Relaxed structures from a DFT study of a Si vacancy near the interface of SiO2 on Si(111)

They can include metastable forms and reference structures, such as a clean host or a free molecule. Learned potentials proposed many of the starting structures, and made any amorphous part.

A periodic cell (H6O85Si181, charge -2), relaxed in r2SCAN:
272
Lattice="11.5491 0 0 0 13.3358 0 -0.2515 0.7446 30.4363" pbc="T T T"
Si 9.528 3.61 0.516
Si 7.604 0.192 0.637
Si 11.419 0.259 0.709
Si 1.943 3.428 0.713
Si 0.021 6.881 0.721
Si 3.737 6.924 0.737
Si 9.566 10.232 0.679
Si 1.831 10.261 0.73
Si 5.59 10.309 0.711
Si 3.768 0.37 0.777
Si 5.649 3.584 0.807
Si 7.61 6.835 0.847
Si 7.631 2.454 1.376
Si 11.438 2.495 1.421
Si 7.57 9.144 1.369
Si 1.834 12.506 1.445
Si 1.882 5.695 1.478
Si 9.6 5.782 1.474
Si 3.729 9.138 1.539
Si 11.471 9.115 1.494
Si 9.519 12.448 1.482
Si 5.663 12.509 1.5
Si 5.643 5.803 1.574
Si 3.797 2.482 1.746
Si 7.618 2.461 3.777
Si 11.442 2.483 3.809
Si 1.843 5.758 3.848
Si 9.559 5.782 3.836
Si 7.582 9.136 3.774
Si 11.443 9.124 3.848
Si 1.82 12.486 3.821
Si 9.516 12.463 3.839
Si 5.654 5.805 3.912
Si 3.74 9.135 3.883
Si 5.665 12.486 3.859
Si 3.758 2.475 4.039
Si 9.526 1.357 4.609
Si 7.611 4.682 4.604
Si 1.813 7.997 4.622
Si 9.503 8.018 4.605
Si 7.589 11.345 4.613
Si 3.733 11.37 4.641
Si 11.447 11.358 4.62
Si 1.791 1.352 4.665
Si 5.713 1.355 4.671
Si 3.746 4.705 4.735
Si 11.46 4.679 4.653
Si 5.673 8.034 4.655
Si 1.792 1.352 7.029
Si 5.69 1.352 7.019
Si 9.516 1.358 6.977
Si 7.601 4.692 6.971
Si 11.447 4.687 7.006
Si 1.806 8.012 6.978
Si 5.662 8.024 7.02
Si 9.505 8.018 6.983
Si 7.591 11.344 6.976
Si 3.734 11.367 7.004
Si 11.434 11.364 6.984
Si 3.736 4.7 7.066
Si 7.604 0.226 7.777
Si 11.416 0.242 7.812
Si 3.741 0.254 7.797
Si 1.804 3.578 7.82
Si 5.683 3.582 7.781
Si 9.514 3.579 7.771
Si 3.716 6.923 7.815
Si 7.586 6.907 7.802
Si 11.435 6.912 7.787
Si 1.799 10.237 7.762
Si 9.516 10.239 7.773
Si 5.662 10.252 7.785
Si 5.684 3.581 10.128
Si 9.508 3.587 10.123
Si 1.787 10.234 10.12
Si 5.661 10.249 10.142
Si 9.513 10.243 10.139
Si 7.595 13.565 10.129
Si 3.735 0.257 10.166
Si 11.406 0.254 10.18
Si 1.793 3.582 10.174
Si 3.692 6.9 10.173
Si 7.58 6.904 10.176
Si 11.437 6.906 10.154
Si 3.749 2.505 10.918
Si 7.602 2.45 10.908
Si 5.622 5.796 10.928
Si 9.522 5.799 10.946
Si 3.716 9.138 10.897
Si 7.588 9.143 10.935
Si 1.792 12.455 10.904
Si 5.667 12.468 10.936
Si 11.405 2.491 10.963
Si 1.771 5.78 11.032
Si 11.421 9.123 10.959
Si 9.487 12.455 10.971
Si 3.707 9.139 13.237
Si 3.758 2.535 13.268
Si 7.626 2.458 13.254
Si 11.378 2.518 13.326
Si 5.599 5.783 13.28
Si 9.526 5.774 13.306
Si 11.407 9.121 13.339
Si 7.591 9.154 13.298
Si 1.78 12.454 13.252
Si 5.667 12.477 13.301
Si 9.461 12.485 13.338
Si 1.704 5.745 13.443
Si 1.811 1.386 13.873
Si 5.675 1.396 14.018
Si 7.56 4.694 13.962
Si 5.637 8.031 13.961
Si 3.723 11.357 14.022
Si 1.813 8.01 14.084
Si 9.47 7.988 14.122
Si 11.382 11.363 14.08
Si 9.512 1.354 14.177
Si 3.685 4.724 14.229
Si 7.554 11.349 14.194
Si 11.305 4.643 14.415
Si 1.851 1.379 16.157
Si 7.812 4.583 16.236
Si 5.669 8.044 16.279
Si 5.703 1.427 16.352
Si 1.864 8.047 16.439
Si 3.722 11.38 16.364
Si 11.346 11.379 16.439
Si 9.599 1.609 16.529
Si 9.426 7.964 16.502
Si 7.532 11.388 16.617
Si 3.72 4.721 16.671
Si 3.763 13.633 17.014
Si 5.836 3.671 17.092
Si 11.223 4.662 17.092
Si 7.436 6.729 17.063
Si 1.757 10.308 17.088
Si -0.024 13.65 17.064
Si 7.653 13.726 17.143
Si -0.091 7.025 17.238
Si 1.728 3.451 17.289
Si 3.838 7.053 17.34
Si 5.555 10.183 17.252
Si 9.454 10.169 17.285
H 3.733 13.639 18.496
O 10.381 4.414 18.572
O 6.154 3.85 18.719
O 6.936 6.472 18.651
O 1.716 10.424 18.729
O 0.506 13.748 18.657
O 7.413 0.531 18.788
O 1.727 2.861 18.853
O 5.273 9.88 18.883
O 9.531 9.892 18.937
O 4.106 7.484 18.953
Si 6.718 5.126 19.543
Si 0.195 7.097 19.544
Si 1.237 1.51 19.588
H 1.264 6.111 19.856
Si 4.556 8.778 19.854
Si 9.806 4.984 20
O 8.195 4.809 20.148
O 8.026 11.667 20.066
Si 8.034 13.275 20.129
O 10.319 6.533 20.168
O 0.634 8.52 20.237
Si 1.689 9.756 20.183
O 9.531 13.826 20.349
O 2.513 0.869 20.36
Si 8.943 10.372 20.356
O 3.201 9.328 20.561
O 5.538 5.346 20.657
O 0.175 1.866 20.754
O 5.561 8.515 21.131
O 8.033 9.275 21.122
O 1.218 10.897 21.228
O 10.38 4.221 21.31
O 10.14 10.729 21.364
O 7.196 13.714 21.412
Si 10.601 0.95 21.455
O 4.774 1.344 21.574
Si 3.174 1.356 21.736
Si -0.097 11.364 22.026
O 2.713 2.865 22.13
Si 6.716 9.198 22.055
O 11.283 12.967 22.091
Si 5.313 5.506 22.239
Si 6.064 0.865 22.402
O 1.493 6.808 22.537
O 9.97 1.935 22.587
O 6.291 10.671 22.594
Si 10.487 3.481 22.727
O 6.742 6.1 22.703
O 4.042 6.429 22.706
H 0.708 7.234 22.885
O 2.694 13.706 22.939
O 5.194 4.108 23.047
O 6.686 2.024 23.328
O 0.441 3.471 23.272
O 5.613 13.027 23.395
Si 2.012 3.368 23.505
O 7.043 8.453 23.485
O 0.03 10.809 23.531
Si 2.649 6.321 23.56
O 9.688 4.258 23.893
Si 6.05 11.576 23.904
O 2.547 4.782 24.01
Si 7.019 6.937 24.04
Si 6.064 3.272 24.114
Si 2.289 0.7 24.476
O 2.352 2.299 24.677
O 8.409 6.415 24.709
O 0.767 13.6 24.742
O 7.282 4.064 24.801
O 4.832 11.059 24.826
Si 0.737 10.559 24.945
O 7.358 11.702 24.867
H 9.87 13.059 24.862
Si 8.688 4.826 25
O 2.432 7.113 24.979
O 2.312 10.892 24.952
O 5.776 6.616 25.062
O 5.079 2.807 25.314
O 0.629 8.989 25.263
O 3.313 13.253 25.455
Si 3.556 11.658 25.616
Si 11.104 13.024 25.644
O 0.006 11.504 26.037
Si 1.52 7.904 26.059
O 9.21 4.629 26.524
Si 7.558 11.96 26.455
Si 5.728 6.219 26.64
O 7.546 13.533 26.817
Si 5.077 3.192 26.885
O 0.388 7.113 26.942
O 8.962 11.287 26.904
O 5.777 4.65 27.006
O 10.911 13.906 26.974
O 2.517 8.573 27.15
O 7.053 6.938 27.175
O 3.767 11.392 27.201
O 4.373 6.749 27.312
O 6.381 11.26 27.285
O 3.606 3.243 27.531
O 5.886 2.067 27.704
O 8.438 2.452 27.735
O 10.93 3.1 27.804
Si 9.432 3.706 27.841
O 10.65 9.35 27.777
Si 7.304 1.343 27.933
O 1.547 1.705 27.927
Si 3.783 8.063 28.023
O 4.94 9.185 28.013
Si 5.039 10.797 28.014
Si -0.054 1.603 28.055
O 9.497 7.021 28.06
Si 10.937 7.762 28.053
Si 9.321 10.238 28.079
O 8.079 9.195 28.188
Si 7.993 7.584 28.28
Si 2.679 2.587 28.674
O 9.217 4.434 29.281
O 7.35 0.735 29.426
O 11.055 1.036 29.498
O 1.984 3.78 29.549
O 0.024 7.591 29.52
O 3.36 7.708 29.526
O 9.453 11.052 29.463
O 5.069 11.307 29.533
O 3.514 1.547 29.606
O 7.306 7.21 29.674
H 1.597 10.96 29.672
H 5.224 4.35 29.761

A periodic cell (H6O85Si181, charge -1, net moment 1 μB), relaxed in r2SCAN:
272
Lattice="11.5491 0 0 0 13.3358 0 -0.2515 0.7446 30.4363" pbc="T T T"
Si 7.618 0.208 0.637
Si 9.559 3.627 0.551
Si 9.595 10.272 0.641
Si 11.451 0.294 0.664
Si 1.973 3.468 0.725
Si 1.865 10.283 0.711
Si 5.605 10.347 0.662
Si 3.794 0.405 0.765
Si 5.687 3.614 0.812
Si 0.036 6.911 0.751
Si 3.77 6.94 0.763
Si 7.619 6.86 0.845
Si 7.595 9.182 1.321
Si 7.659 2.472 1.385
Si 11.477 2.516 1.425
Si 1.861 12.533 1.417
Si 1.906 5.728 1.497
Si 9.614 5.812 1.482
Si 3.764 9.167 1.523
Si 11.496 9.155 1.479
Si 5.681 12.533 1.494
Si 9.555 12.484 1.456
Si 5.672 5.823 1.602
Si 3.832 2.513 1.744
Si 7.628 9.177 3.731
Si 7.661 2.486 3.782
Si 11.489 2.506 3.808
Si 9.596 5.815 3.842
Si 11.487 9.163 3.831
Si 1.862 12.514 3.799
Si 9.563 12.496 3.817
Si 1.887 5.785 3.86
Si 5.702 5.831 3.93
Si 3.79 9.168 3.868
Si 5.704 12.513 3.851
Si 3.807 2.502 4.036
Si 9.571 1.384 4.609
Si 7.658 4.706 4.619
Si 1.858 8.034 4.606
Si 5.733 8.076 4.632
Si 9.543 8.062 4.585
Si 3.774 11.4 4.633
Si 7.635 11.38 4.595
Si 11.491 11.393 4.608
Si 1.84 1.376 4.657
Si 5.758 1.381 4.674
Si 3.793 4.73 4.741
Si 11.5 4.705 4.651
Si 1.853 1.377 7.018
Si 5.747 1.381 7.021
Si 9.574 1.388 6.977
Si -0.047 4.714 7.001
Si 7.662 4.717 6.985
Si 1.864 8.049 6.96
Si 5.742 8.072 6.991
Si 9.558 8.066 6.96
Si -0.058 11.397 6.972
Si 3.789 11.397 6.995
Si 7.649 11.384 6.963
Si 3.801 4.727 7.068
Si 11.483 6.95 7.75
Si 3.799 0.282 7.796
Si 7.663 0.261 7.781
Si 11.476 0.27 7.805
Si 1.866 3.602 7.804
Si 5.744 3.607 7.797
Si 9.577 3.605 7.783
Si 7.656 6.943 7.79
Si 3.798 6.971 7.76
Si 1.856 10.271 7.753
Si 5.724 10.292 7.777
Si 9.57 10.286 7.775
Si 7.658 0.269 10.136
Si 5.755 3.611 10.148
Si 9.586 3.609 10.139
Si -0.058 6.951 10.107
Si 3.804 6.968 10.097
Si 1.855 10.269 10.11
Si 5.734 10.292 10.137
Si 9.578 10.301 10.149
Si -0.07 0.277 10.17
Si 3.802 0.285 10.165
Si 1.876 3.611 10.152
Si 7.668 6.944 10.163
Si -0.051 2.505 10.95
Si 3.815 2.526 10.934
Si 7.678 2.481 10.935
Si 5.706 5.845 10.895
Si 9.602 5.824 10.949
Si 1.88 5.855 10.872
Si -0.066 9.158 10.934
Si 3.791 9.182 10.883
Si 7.662 9.183 10.935
Si 1.863 12.483 10.905
Si 5.735 12.506 10.948
Si 9.552 12.516 10.996
Si 5.714 5.84 13.24
Si 1.903 5.861 13.215
Si 3.791 9.185 13.225
Si -0.013 2.519 13.308
Si 7.708 2.505 13.291
Si 3.834 2.567 13.289
Si 9.631 5.802 13.317
Si -0.076 9.149 13.304
Si 7.673 9.189 13.3
Si 1.863 12.477 13.258
Si 5.741 12.517 13.316
Si 9.536 12.553 13.382
Si 1.925 1.379 13.976
Si 5.751 1.432 14.048
Si 7.641 4.741 13.98
Si 1.889 8.066 14.048
Si 5.718 8.074 13.962
Si -0.097 11.384 14.05
Si 3.8 11.386 14.034
Si 0.061 4.728 14.134
Si 3.784 4.797 14.139
Si 9.551 8.009 14.122
Si 9.637 1.456 14.222
Si 7.627 11.385 14.206
Si 1.939 1.192 16.264
Si 7.618 4.532 16.264
Si 5.739 8.055 16.281
Si 5.733 1.458 16.389
Si 0.745 4.776 16.424
Si 1.905 8.11 16.411
Si 11.363 11.26 16.388
Si 3.775 11.36 16.379
Si 3.419 4.813 16.527
Si 9.492 7.836 16.496
Si 9.778 1.509 16.64
Si 7.6 11.391 16.629
Si 5.59 3.712 17.093
Si 7.446 6.681 17.094
Si 1.794 10.316 17.087
Si 0.067 13.441 17.145
Si 3.887 13.567 17.103
Si 7.686 0.422 17.216
Si 0.04 6.925 17.196
Si 3.849 7.091 17.273
Si 9.485 10.061 17.27
Si 5.599 10.178 17.285
Si 10.978 3.329 17.775
H 3.914 13.51 18.582
O 0.638 2.701 18.726
O 5.941 3.946 18.706
O 6.913 6.487 18.681
O 1.629 10.379 18.72
O 7.397 0.518 18.842
O 10.025 4.117 18.848
O 0.428 13.438 18.794
O 4.089 7.473 18.903
O 9.546 9.816 18.919
O 5.26 9.864 18.903
Si 0.954 1.398 19.616
Si 6.553 5.171 19.578
Si 0.16 6.902 19.553
Si 4.5 8.752 19.843
H 1.191 5.917 19.963
O 2.502 1.279 20.085
O 8.146 11.655 20.056
Si 9.582 4.883 20.201
O 10.252 6.38 20.163
O 0.593 8.371 20.158
Si 1.593 9.658 20.151
Si 8.004 13.248 20.188
O 7.965 4.818 20.311
Si 8.91 10.262 20.33
O 9.425 0.607 20.478
O 3.121 9.279 20.516
O 5.357 5.413 20.665
O 0.193 1.563 21.026
O 7.878 9.203 20.97
O 5.446 8.485 21.161
O 1.079 10.776 21.21
O 10.055 10.406 21.439
O 7.07 13.571 21.431
O 4.706 1.346 21.473
O 10.128 4.132 21.519
Si 3.106 1.507 21.567
Si 10.485 0.808 21.67
Si 6.652 9.165 22.02
O 2.73 2.999 22.082
Si 11.321 11.146 22.074
O 10.967 12.712 22.207
Si 5.216 5.522 22.262
Si 5.932 0.816 22.369
O 1.408 6.808 22.632
O 6.298 10.658 22.558
O 6.666 6.096 22.682
O 2.541 13.783 22.684
O 9.947 1.823 22.82
O 3.96 6.435 22.774
Si 10.437 3.384 22.902
O 5.138 4.104 23.041
H 0.616 7.199 23.006
O 0.443 3.43 23.231
O 6.563 1.97 23.296
O 5.45 12.975 23.346
O 7.054 8.435 23.439
Si 2.011 3.374 23.488
Si 2.581 6.315 23.637
O -0.008 10.608 23.565
Si 6.003 11.559 23.863
Si 7.001 6.923 24.01
Si 6.012 3.249 24.089
O 9.771 4.154 24.143
O 2.485 4.773 24.086
Si 2.239 0.653 24.275
O 2.37 2.232 24.58
O 0.722 13.557 24.588
O 7.271 4.014 24.729
O 8.384 6.367 24.669
O 4.817 10.964 24.782
O 7.306 11.764 24.826
O 2.292 10.756 24.939
H 9.841 13.041 24.893
Si 0.708 10.479 24.986
Si 8.638 4.796 25.062
O 5.77 6.636 25.052
O 2.398 7.098 25.059
O 3.264 13.158 25.209
O 5.056 2.829 25.325
O 0.556 8.936 25.384
Si 3.527 11.594 25.529
Si 11.118 13.028 25.598
O 0.028 11.518 26.023
Si 1.481 7.863 26.146
Si 7.539 11.967 26.42
O 9.05 4.66 26.622
Si 5.738 6.262 26.633
O 7.55 13.531 26.823
Si 5.109 3.238 26.888
O 8.933 11.258 26.857
O 11.003 13.955 26.908
O 5.828 4.69 26.986
O 0.358 7.053 27.017
O 3.754 11.445 27.132
O 7.045 7.023 27.156
O 2.472 8.551 27.229
O 6.361 11.262 27.244
O 4.38 6.772 27.311
O 3.653 3.32 27.559
O 5.927 2.11 27.694
O 10.935 3.152 27.75
O 8.494 2.403 27.813
O 10.629 9.342 27.785
Si 7.314 1.336 27.944
O 1.582 1.79 27.906
Si 9.422 3.709 27.88
Si -0.017 1.663 28.006
Si 3.781 8.069 28.046
O 4.897 9.229 28.009
Si 5.006 10.839 27.974
O 9.467 7.031 28.121
Si 10.911 7.758 28.095
Si 9.313 10.256 28.07
Si 7.968 7.614 28.304
O 8.07 9.227 28.26
Si 2.709 2.65 28.676
O 9.247 4.43 29.324
O 9.485 11.114 29.426
O 7.312 14.051 29.434
O 11.09 1.093 29.453
O 5.045 11.367 29.493
O 3.536 1.594 29.6
O 2.012 3.834 29.561
O 0.021 7.617 29.554
O 3.415 7.686 29.556
O 7.26 7.207 29.681
H 1.636 10.975 29.654
H 5.271 4.39 29.766

A periodic cell (H6O85Si181, charge -1, net moment 1 μB), relaxed in r2SCAN:
272
Lattice="11.5491 0 0 0 13.3358 0 -0.2515 0.7446 30.4363" pbc="T T T"
Si 9.54 3.61 0.503
Si 7.617 0.192 0.628
Si 11.433 0.259 0.702
Si 1.955 3.427 0.704
Si 0.031 6.88 0.712
Si 3.747 6.924 0.729
Si 9.58 10.232 0.673
Si 1.845 10.259 0.726
Si 5.602 10.307 0.705
Si 3.78 0.369 0.768
Si 5.661 3.583 0.799
Si 7.621 6.832 0.838
Si 7.643 2.455 1.367
Si 11.449 2.495 1.412
Si 7.582 9.142 1.361
Si 1.846 12.505 1.438
Si 1.892 5.694 1.469
Si 9.611 5.781 1.467
Si 3.741 9.136 1.536
Si 11.485 9.113 1.491
Si 9.532 12.449 1.476
Si 5.675 12.508 1.49
Si 5.653 5.802 1.565
Si 3.809 2.482 1.738
Si 7.628 2.462 3.768
Si 11.45 2.483 3.801
Si 1.851 5.758 3.84
Si 9.568 5.782 3.829
Si 7.592 9.134 3.767
Si 11.454 9.125 3.846
Si 1.829 12.486 3.815
Si 5.673 12.485 3.849
Si 9.524 12.462 3.831
Si 5.661 5.804 3.904
Si 3.751 9.135 3.881
Si 3.767 2.475 4.031
Si 9.533 1.357 4.604
Si 7.618 4.683 4.598
Si 11.467 4.679 4.649
Si 1.823 7.996 4.623
Si 9.512 8.018 4.602
Si 7.595 11.345 4.606
Si 3.741 11.372 4.637
Si 11.454 11.361 4.617
Si 1.798 1.354 4.66
Si 5.721 1.356 4.664
Si 3.751 4.705 4.729
Si 5.683 8.034 4.654
Si 1.796 1.355 7.024
Si 5.694 1.352 7.012
Si 9.521 1.36 6.972
Si 7.605 4.693 6.966
Si 11.451 4.689 7.002
Si 1.813 8.012 6.981
Si 5.668 8.024 7.021
Si 9.511 8.017 6.979
Si 7.596 11.344 6.969
Si 3.738 11.368 7
Si 11.439 11.367 6.981
Si 3.738 4.7 7.06
Si 7.607 0.226 7.769
Si 11.42 0.246 7.812
Si 3.743 0.257 7.793
Si 1.806 3.58 7.819
Si 5.684 3.584 7.773
Si 9.517 3.581 7.766
Si 3.722 6.92 7.821
Si 7.592 6.906 7.802
Si 11.439 6.913 7.787
Si 1.803 10.24 7.761
Si 9.519 10.241 7.77
Si 5.665 10.254 7.781
Si 5.679 3.585 10.118
Si 9.507 3.59 10.12
Si 1.789 10.24 10.119
Si 9.515 10.247 10.136
Si 5.661 10.251 10.138
Si 7.591 13.564 10.119
Si 3.734 0.261 10.163
Si 11.406 0.259 10.181
Si 1.791 3.588 10.175
Si 3.695 6.901 10.181
Si 7.584 6.907 10.178
Si 11.438 6.911 10.156
Si 3.746 2.51 10.916
Si 7.594 2.45 10.889
Si 5.629 5.794 10.932
Si 9.527 5.799 10.95
Si 3.718 9.141 10.894
Si 7.59 9.148 10.931
Si 1.791 12.46 10.904
Si 5.665 12.471 10.933
Si 11.402 2.498 10.966
Si 1.769 5.783 11.037
Si 11.423 9.129 10.96
Si 9.484 12.458 10.961
Si 7.608 2.457 13.229
Si 3.708 9.143 13.232
Si 3.751 2.54 13.267
Si 11.374 2.527 13.332
Si 5.601 5.782 13.286
Si 9.527 5.779 13.312
Si 11.408 9.13 13.339
Si 7.588 9.153 13.294
Si 1.775 12.459 13.252
Si 5.661 12.478 13.296
Si 9.45 12.473 13.327
Si 1.704 5.754 13.452
Si 1.805 1.392 13.872
Si 5.663 1.395 14.017
Si 7.564 4.685 13.96
Si 5.637 8.031 13.96
Si 3.717 11.359 14.019
Si 9.493 1.353 14.138
Si 1.815 8.023 14.084
Si 9.471 7.995 14.12
Si 11.376 11.372 14.081
Si 3.685 4.728 14.231
Si 7.545 11.346 14.19
Si 11.305 4.653 14.431
Si 1.844 1.394 16.156
Si 7.83 4.506 16.233
Si 5.699 8.015 16.275
Si 5.665 1.423 16.354
Si 1.891 8.092 16.433
Si 3.728 11.373 16.361
Si 11.324 11.412 16.441
Si 9.504 1.573 16.487
Si 9.442 7.966 16.499
Si 7.525 11.373 16.61
Si 3.738 4.742 16.672
Si 3.74 13.621 17.02
Si 5.836 3.656 17.105
Si 11.316 4.747 17.105
Si 7.483 6.684 17.063
Si 1.751 10.35 17.096
Si -0.048 13.702 17.067
Si -0.054 7.091 17.247
Si 7.587 13.699 17.157
Si 1.77 3.458 17.303
Si 3.851 7.07 17.349
Si 5.562 10.161 17.251
Si 9.452 10.171 17.293
O 10.416 4.439 18.531
H 3.716 13.631 18.501
O 6.952 6.452 18.639
O 0.489 13.782 18.649
O 6.168 3.835 18.725
O 1.707 10.453 18.734
O 7.385 0.523 18.799
O 1.739 2.872 18.863
O 5.284 9.879 18.88
O 9.533 9.883 18.937
O 4.114 7.492 18.96
Si 6.738 5.112 19.546
Si 1.238 1.522 19.598
Si 0.213 7.128 19.555
H 1.282 6.14 19.855
Si 4.561 8.788 19.863
Si 9.837 4.991 19.977
O 8.039 11.665 20.05
O 8.227 4.794 20.117
O 10.33 6.546 20.143
Si 8.031 13.272 20.134
Si 1.692 9.788 20.192
O 9.524 0.508 20.333
O 0.639 8.549 20.251
O 2.511 0.864 20.356
Si 8.949 10.37 20.36
O 3.206 9.353 20.553
O 5.563 5.342 20.657
O 0.172 1.872 20.756
O 5.564 8.524 21.135
O 8.036 9.277 21.124
O 1.224 10.93 21.233
O 10.421 4.234 21.282
O 10.149 10.73 21.359
O 7.2 13.694 21.424
Si 10.586 0.964 21.452
O 4.778 1.329 21.564
Si 3.179 1.347 21.734
Si -0.099 11.379 22.033
O 2.72 2.859 22.119
Si 6.72 9.206 22.062
O 11.257 12.98 22.095
Si 5.326 5.51 22.24
Si 6.064 0.859 22.406
O 1.5 6.822 22.532
O 9.951 1.963 22.567
O 6.298 10.681 22.591
Si 10.498 3.499 22.71
O 6.753 6.111 22.699
O 4.049 6.43 22.693
H 0.727 7.259 22.894
O 2.695 13.699 22.935
O 5.207 4.112 23.046
O 6.691 2.026 23.317
O 0.448 3.457 23.263
O 5.611 13.03 23.407
Si 2.02 3.364 23.496
O 7.044 8.462 23.491
O 0.031 10.816 23.533
Si 2.657 6.324 23.551
O 9.701 4.296 23.862
Si 6.055 11.579 23.908
O 2.55 4.783 23.991
Si 7.024 6.944 24.042
Si 6.079 3.274 24.111
Si 2.296 0.698 24.474
O 2.365 2.298 24.668
O 8.414 6.426 24.711
O 0.773 13.601 24.74
O 7.304 4.063 24.788
O 4.838 11.052 24.828
Si 0.743 10.559 24.945
O 2.317 10.892 24.946
O 7.366 11.701 24.866
H 9.878 13.057 24.861
Si 8.704 4.837 24.987
O 2.442 7.11 24.973
O 5.779 6.614 25.058
O 5.096 2.809 25.311
O 0.638 8.988 25.254
O 3.321 13.252 25.451
Si 3.562 11.656 25.614
Si 11.111 13.023 25.642
O 0.014 11.504 26.038
Si 1.529 7.903 26.051
O 9.232 4.628 26.508
Si 7.568 11.961 26.453
Si 5.736 6.221 26.637
O 7.558 13.535 26.812
Si 5.092 3.194 26.882
O 0.398 7.112 26.935
O 8.97 11.288 26.904
O 5.794 4.652 27.004
O 10.918 13.907 26.972
O 2.526 8.573 27.142
O 7.057 6.95 27.168
O 3.773 11.39 27.199
O 4.38 6.745 27.311
O 6.39 11.264 27.286
O 3.62 3.246 27.526
O 5.899 2.069 27.705
O 8.451 2.456 27.727
O 10.945 3.102 27.801
Si 9.448 3.708 27.829
O 10.66 9.349 27.771
Si 7.319 1.346 27.925
O 1.56 1.704 27.921
Si -0.041 1.604 28.048
Si 10.945 7.76 28.043
Si 3.791 8.063 28.015
O 4.95 9.184 28.008
Si 5.046 10.796 28.009
O 9.505 7.021 28.05
Si 9.333 10.238 28.076
O 8.091 9.198 28.197
Si 8.002 7.586 28.273
Si 2.691 2.587 28.665
O 9.23 4.437 29.271
O 7.368 0.737 29.419
O 11.071 1.037 29.494
O 1.996 3.779 29.544
O 0.03 7.59 29.514
O 3.367 7.712 29.521
O 9.473 11.051 29.461
O 5.075 11.303 29.53
O 3.526 1.548 29.6
O 7.318 7.203 29.669
H 1.613 10.954 29.669
H 5.235 4.349 29.754
